Relaxed structures: amorphous Hf78Si22 oxide

A learned potential made each cell by melting and quenching, and DFT then relaxed it at 0 K.

A cell of the glass, with its volume free (Hf26O66Si7), relaxed in r2SCAN+rVV10:
99
Lattice="10.9295 0 0 0 10.9295 0 0 0 10.9295" pbc="T T T"
Hf 9.773 5.016 0.095
O 0.963 4.831 0.206
Si 6.485 8.222 0.207
O 8.313 10.591 0.227
O 5.712 6.797 0.58
O 1.849 1.932 0.696
Hf 9.491 8.457 0.768
Hf 1.233 6.723 0.905
Hf 2.549 3.806 1.061
Hf 6.01 4.719 1.066
O 0.676 8.776 1.13
O 5.774 9.483 1.055
O 9.735 3.36 1.255
O 10.108 6.59 1.386
O 4.357 3.099 1.627
O 7.612 8.119 1.623
Hf 0.168 1.874 1.733
O 6.718 2.947 1.915
O 2.799 10.039 2.002
Hf 7.449 10.416 2.06
O 2.482 5.809 2.153
O 5.573 0.651 2.271
O 7.535 5.326 2.323
Si 1.309 9.618 2.405
Si 5.38 2.226 2.541
O 9.308 9.671 2.564
O 1.349 3.374 2.669
O 0.524 0.096 2.77
O 8.328 1.152 2.841
Hf 4.556 9.817 2.823
Hf 8.465 3.346 2.941
O 5.131 5.414 2.998
Hf 6.629 6.964 3.127
O 4.626 7.839 3.196
O 1.285 8.519 3.584
O 10.298 2.238 3.715
O 6.572 9.406 3.7
O 9.673 4.791 3.824
Hf 3.524 6.274 3.832
Hf 9.72 0.228 4.144
O 5.049 2.439 4.086
Hf 0.427 3.971 4.43
O 7.502 3.543 4.66
O 4.338 10.516 4.711
O 2.065 5.125 4.819
O 7.419 6.567 4.821
O 8.03 0.027 5.327
O 3.029 7.868 5.378
O 10.236 9.539 5.369
Hf 8.564 5.169 5.64
Hf 1.197 8.89 5.613
Hf 6.174 10.104 5.622
O 1.914 10.643 5.805
O 1.538 2.67 5.931
Hf 5.976 2.811 5.86
O 4.297 5.89 5.912
O 10.283 6.235 5.886
Hf 3.338 1.109 6.131
O 10.306 0.972 6.175
O 10.154 3.589 6.178
O 5.533 0.969 6.418
O 4.084 3.13 6.433
O 5.599 8.222 6.38
Si 4.174 7.454 6.473
Hf 2.735 4.647 6.714
Si 0.073 2.317 6.759
Hf 9.101 10.282 7.022
O 7.245 3.749 7.111
O 7.158 9.823 7.423
O 8.233 6.186 7.481
O 0.872 8.233 7.555
O 1.205 5.369 7.664
Hf 10.438 6.486 7.831
O 9.225 8.412 7.814
O 3.024 1.098 7.983
O 3.596 7.634 7.96
Hf 7.252 7.958 8.215
O 0.443 2.232 8.314
O 3.86 5.042 8.445
O 9.106 0.506 8.66
O 6.129 6.225 8.748
Hf 7.455 4.738 8.804
O 9.578 4.873 9.052
Hf 1.782 1.423 9.54
Hf 1.184 8.703 9.468
Si 4.269 4.008 9.601
Hf 4.358 6.887 9.655
O 5.634 8.492 9.668
O 5.817 3.633 9.774
O 1.923 10.434 9.766
O 3.104 2.981 9.927
O 10.865 7.084 10.027
Si 9.519 0.086 10.137
O 10.287 9.563 10.071
O 7.934 8 10.221
O 2.556 7.514 10.504
O 10.573 1.112 10.816
O 7.746 4.837 10.843
O 4.055 5.062 10.912
